Relaxed surfaces of CdTe (F-43m)

Miller indices refer to the conventional cell with roughly a = 6.5 Å. A slab's termination, or an adsorbate's site, needn't be the most stable one. Unless it was free, the lattice is the bulk crystal's, which may come from another functional.

A (110) slab (7 Cd and 7 Te atoms), relaxed in r2SCAN+rVV10:
14
Lattice="4.6104 0 0 0 6.5201 0 0 0 28.2112" pbc="T T F"
Te 2.305 1.7 6.962
Cd 0 0.402 7.782
Cd 2.305 3.132 9.369
Te 0 4.782 9.541
Te 2.305 1.568 11.765
Cd 0 6.445 11.833
Cd 2.305 3.158 14.106
Te 0 4.796 14.106
Te 2.305 1.568 16.446
Cd 0 6.445 16.378
Te 0 4.782 18.67
Cd 2.305 3.132 18.842
Cd 0 0.402 20.43
Te 2.305 1.7 21.249

A (100) slab (10 Cd and 10 Te atoms), relaxed in r2SCAN+rVV10:
20
Lattice="6.5201 0 0 0 6.5201 0 0 0 30.6802" pbc="T T F"
Cd 0 0 8.706
Te 1.866 1.861 8.754
Te 4.654 4.659 8.754
Cd 3.26 0 10.437
Cd 0 3.26 10.424
Te 4.922 1.605 12.084
Te 1.598 4.915 12.084
Cd 3.26 3.26 13.66
Cd 0 0 13.763
Te 1.666 1.63 15.34
Te 4.854 4.89 15.34
Cd 0 3.26 16.917
Cd 3.26 0 17.02
Te 4.922 1.655 18.596
Te 1.598 4.865 18.596
Cd 3.26 3.26 20.243
Cd 0 0 20.256
Te 1.866 1.399 21.926
Te 4.654 5.121 21.926
Cd 0 3.26 21.974

A (331) slab (10 Cd and 10 Te atoms), relaxed in r2SCAN+rVV10 with the first 8 atoms held:
20
Lattice="4.6104 0 0 2.3052 10.0481 0 0 0 28.2163" pbc="T T F"
Te 2.305 2.644 11.677
Cd 4.61 1.058 12.051
Te 4.61 6.346 13.173
Cd 2.305 4.76 13.547
Te 0 0 14.669
Cd 4.61 8.462 15.043
Te 2.305 3.702 16.165
Cd 4.61 2.115 16.539
Te 2.305 1.608 7.096
Cd 4.61 0.573 8.164
Te 4.61 5.303 8.457
Cd 2.305 3.776 8.923
Cd 4.61 7.224 10.381
Te 2.305 8.886 10.357
Te 4.61 7.281 17.649
Cd 2.305 5.691 18.139
Cd 4.61 9.69 18.871
Te 4.61 1.109 19.31
Cd 4.61 3.669 20.414
Te 2.305 5.074 20.908

A (211) slab (24 Cd and 24 Te atoms), relaxed in r2SCAN+rVV10 with the first 20 atoms held:
48
Lattice="9.2208 0 0 0 11.2931 0 0 0 30.3509" pbc="T T F"
Te 0 4.705 12.514
Te 4.61 4.705 12.514
Cd 0 7.529 12.514
Cd 4.61 7.529 12.514
Te 2.305 0.941 13.845
Te 6.916 0.941 13.845
Cd 2.305 3.764 13.845
Cd 6.916 3.764 13.845
Cd 0 0 15.175
Cd 4.61 0 15.175
Te 0 8.47 15.175
Te 4.61 8.47 15.175
Te 2.305 4.705 16.506
Te 6.916 4.705 16.506
Cd 2.305 7.529 16.506
Cd 6.916 7.529 16.506
Te 0 0.941 17.837
Te 4.61 0.941 17.837
Cd 0 3.764 17.837
Cd 4.61 3.764 17.837
Te 0 8.221 7.027
Te 2.37 4.501 8.299
Te 6.851 4.501 8.299
Cd 0 10.44 8.45
Cd 1.846 7.088 8.869
Cd 7.375 7.088 8.869
Te 4.61 0.863 9.495
Cd 0 3.985 9.702
Cd 4.61 3.69 9.857
Te 0 1.116 10.202
Cd 2.545 0.149 11.167
Cd 6.676 0.149 11.167
Te 2.308 8.546 11.187
Te 6.913 8.546 11.187
Te 2.423 8.49 19.157
Te 6.798 8.49 19.157
Cd 2.292 0.052 19.265
Cd 6.929 0.052 19.265
Cd 0 7.407 19.843
Te 4.61 4.821 20.464
Te 0 4.701 20.555
Cd 4.61 7.705 20.917
Cd 2.411 3.308 21.151
Cd 6.81 3.308 21.151
Te 2.092 0.762 21.968
Te 7.129 0.762 21.968
Cd 4.61 10.947 22.468
Te 4.61 8.433 23.479
